Relaxed point defects in CaZrSb2 (Fd-3m)

Each is one defect in a periodic cell, named by the atoms that it adds and removes. Nearby atoms may have rearranged, and its site needn't be the most stable one. Unless it was free, the lattice is the bulk crystal's, which may come from another functional.

One Ca vacancy (Ca15Sb32Zr16), relaxed in r2SCAN:
63
Lattice="0 12.1878 0 -12.1878 0 0 0 0 12.1878" pbc="T T T"
Zr -6.094 0 0
Zr -3.042 3.042 0
Ca -6.094 6.094 0
Zr 0 6.094 0
Zr -9.146 9.146 0
Ca -3.007 9.181 0.009
Sb -3.09 0.12 0.12
Sb -6.018 2.952 0.094
Sb -9.236 6.169 0.094
Sb -12.068 9.097 0.12
Zr -3.042 0 3.042
Sb -6.018 0.094 2.952
Zr -6.103 3.044 3.044
Sb -3.15 2.957 2.957
Ca -0.009 3.007 3.007
Zr -9.144 6.085 3.044
Ca -3.044 6.094 3.044
Sb -12.094 6.169 2.952
Sb -9.231 9.038 2.957
Ca -6.094 9.144 3.044
Zr 0 9.146 3.042
Ca -9.181 12.179 3.007
Sb -9.058 3.13 3.13
Sb -6.187 6.001 3.139
Sb -2.957 9.231 3.15
Sb -0.12 12.068 3.09
Sb -6.187 3.139 6.001
Sb -9.049 6.001 6.001
Sb -0.094 9.236 6.018
Sb -2.952 12.094 6.018
Ca -6.094 0 6.094
Zr 0 0 6.094
Zr -9.144 3.044 6.085
Ca -3.044 3.044 6.094
Zr -6.094 6.094 6.094
Ca 0 6.094 6.094
Ca -9.144 9.144 6.094
Zr -3.044 9.144 6.103
Sb -9.236 0.094 6.169
Sb -12.094 2.952 6.169
Sb -3.139 6.187 6.187
Sb -6.001 9.049 6.187
Sb -9.231 2.957 9.038
Sb -6.001 6.187 9.049
Zr -9.146 0 9.146
Sb -12.068 0.12 9.097
Ca -6.094 3.044 9.144
Zr 0 3.042 9.146
Ca -9.144 6.094 9.144
Zr -3.044 6.103 9.144
Zr -6.085 9.144 9.144
Sb -3.13 9.058 9.058
Ca -3.007 0.009 9.181
Sb -2.957 3.15 9.231
Sb -0.094 6.018 9.236
Ca -12.179 9.181 9.181
Sb -9.038 9.231 9.231
Sb -6.169 12.094 9.236
Sb -0.12 3.09 12.068
Sb -2.952 6.018 12.094
Sb -6.169 9.236 12.094
Sb -9.097 12.068 12.068
Ca -9.181 3.007 12.179

One Zr vacancy (Ca16Sb32Zr15), relaxed in r2SCAN:
63
Lattice="0 12.1878 0 -12.1878 0 0 0 0 12.1878" pbc="T T T"
Zr -6.094 0 0
Ca 0 0 0
Sb -6.001 2.951 0.035
Zr -3.053 3.053 0
Ca -6.094 6.094 0
Zr 0 6.094 0
Sb -9.237 6.187 0.035
Zr -9.135 9.135 0
Ca -3.046 9.141 0.045
Sb -3.14 0.098 0.098
Sb -12.09 9.048 0.098
Sb -6.001 0.035 2.951
Zr -6.144 3.016 3.016
Sb -3.181 2.953 2.953
Ca -0.045 3.046 3.046
Zr -9.172 6.044 3.016
Sb -12.153 6.187 2.951
Sb -9.235 9.007 2.953
Ca -9.141 12.143 3.046
Zr -3.053 0 3.053
Sb -9.107 3.081 3.081
Ca -3.134 6.094 3.134
Ca -6.094 9.053 3.134
Zr 0 9.135 3.053
Sb -0.098 12.09 3.14
Sb -6.289 5.899 3.17
Sb -2.953 9.235 3.181
Sb -6.289 3.17 5.899
Sb -9.018 5.899 5.899
Zr -9.172 3.016 6.044
Sb -0.035 9.237 6.001
Sb -2.951 12.153 6.001
Ca -6.094 0 6.094
Zr 0 0 6.094
Ca -3.134 3.134 6.094
Ca 0 6.094 6.094
Ca -9.053 9.053 6.094
Zr -3.016 9.172 6.144
Sb -9.237 0.035 6.187
Sb -12.153 2.951 6.187
Sb -3.17 6.289 6.289
Sb -5.899 9.018 6.289
Sb -12.09 0.098 9.048
Sb -9.235 2.953 9.007
Sb -5.899 6.289 9.018
Zr -9.135 0 9.135
Ca -3.046 0.045 9.141
Ca -6.094 3.134 9.053
Zr 0 3.053 9.135
Ca -9.053 6.094 9.053
Ca -12.143 9.141 9.141
Sb -3.081 9.107 9.107
Sb -2.953 3.181 9.235
Sb -0.035 6.001 9.237
Zr -3.016 6.144 9.172
Sb -9.007 9.235 9.235
Zr -6.044 9.172 9.172
Sb -6.187 12.153 9.237
Ca -9.141 3.046 12.143
Sb -0.098 3.14 12.09
Sb -9.048 12.09 12.09
Sb -2.951 6.001 12.153
Sb -6.187 9.237 12.153

One Sb vacancy (Ca16Sb31Zr16, net moment 0.9 μB), relaxed in r2SCAN:
63
Lattice="0 12.1878 0 -12.1878 0 0 0 0 12.1878" pbc="T T T"
Ca -12.169 0.019 0.019
Sb -3.11 0.089 0.089
Sb -5.982 2.956 0.09
Ca -9.104 3.084 0.074
Sb -9.232 6.206 0.09
Sb -12.099 9.078 0.089
Sb -3.013 2.949 2.949
Sb -9.239 9.175 2.949
Sb -5.982 0.09 2.956
Zr -5.809 2.999 2.999
Ca -3.073 6.099 3.034
Sb -12.098 6.206 2.956
Zr -9.189 6.379 2.999
Ca -6.088 9.115 3.034
Zr -0.038 9.185 3.049
Zr -3.003 12.15 3.049
Ca -9.104 0.074 3.084
Ca -12.114 3.084 3.084
Sb -6.275 5.913 3.101
Sb -2.967 9.221 3.131
Sb -0.049 12.139 3.157
Sb -6.275 3.101 5.913
Sb -9.087 5.913 5.913
Sb -0.1 9.231 6.004
Sb -2.957 12.088 6.004
Ca -3.073 3.034 6.099
Zr -6.122 6.065 6.065
Ca -0.02 6.093 6.093
Ca -9.154 9.115 6.099
Zr -3.059 9.129 6.097
Ca -6.095 12.168 6.093
Zr -0.006 12.182 6.13
Sb -9.232 0.09 6.206
Sb -12.098 2.956 6.206
Sb -3.161 6.169 6.169
Sb -6.019 9.027 6.169
Zr -9.189 2.999 6.379
Sb -6.019 6.169 9.027
Sb -3.145 9.043 9.043
Sb -12.099 0.089 9.078
Ca -6.088 3.034 9.115
Ca -9.154 6.099 9.115
Zr -3.059 6.097 9.129
Zr -6.091 9.129 9.129
Ca -0.01 9.141 9.141
Ca -3.046 12.177 9.141
Sb -9.239 2.949 9.175
Zr -0.038 3.049 9.185
Sb -2.967 3.131 9.221
Sb -0.1 6.004 9.231
Sb -9.057 9.221 9.221
Zr -9.139 12.15 9.185
Sb -6.183 12.088 9.231
Zr -3.003 3.049 12.15
Sb -0.049 3.157 12.139
Sb -2.957 6.004 12.088
Zr -9.139 9.185 12.15
Sb -6.183 9.231 12.088
Sb -9.03 12.139 12.139
Ca -6.095 6.093 12.168
Zr -0.006 6.13 12.182
Ca -3.046 9.141 12.177
Zr -6.058 12.182 12.182
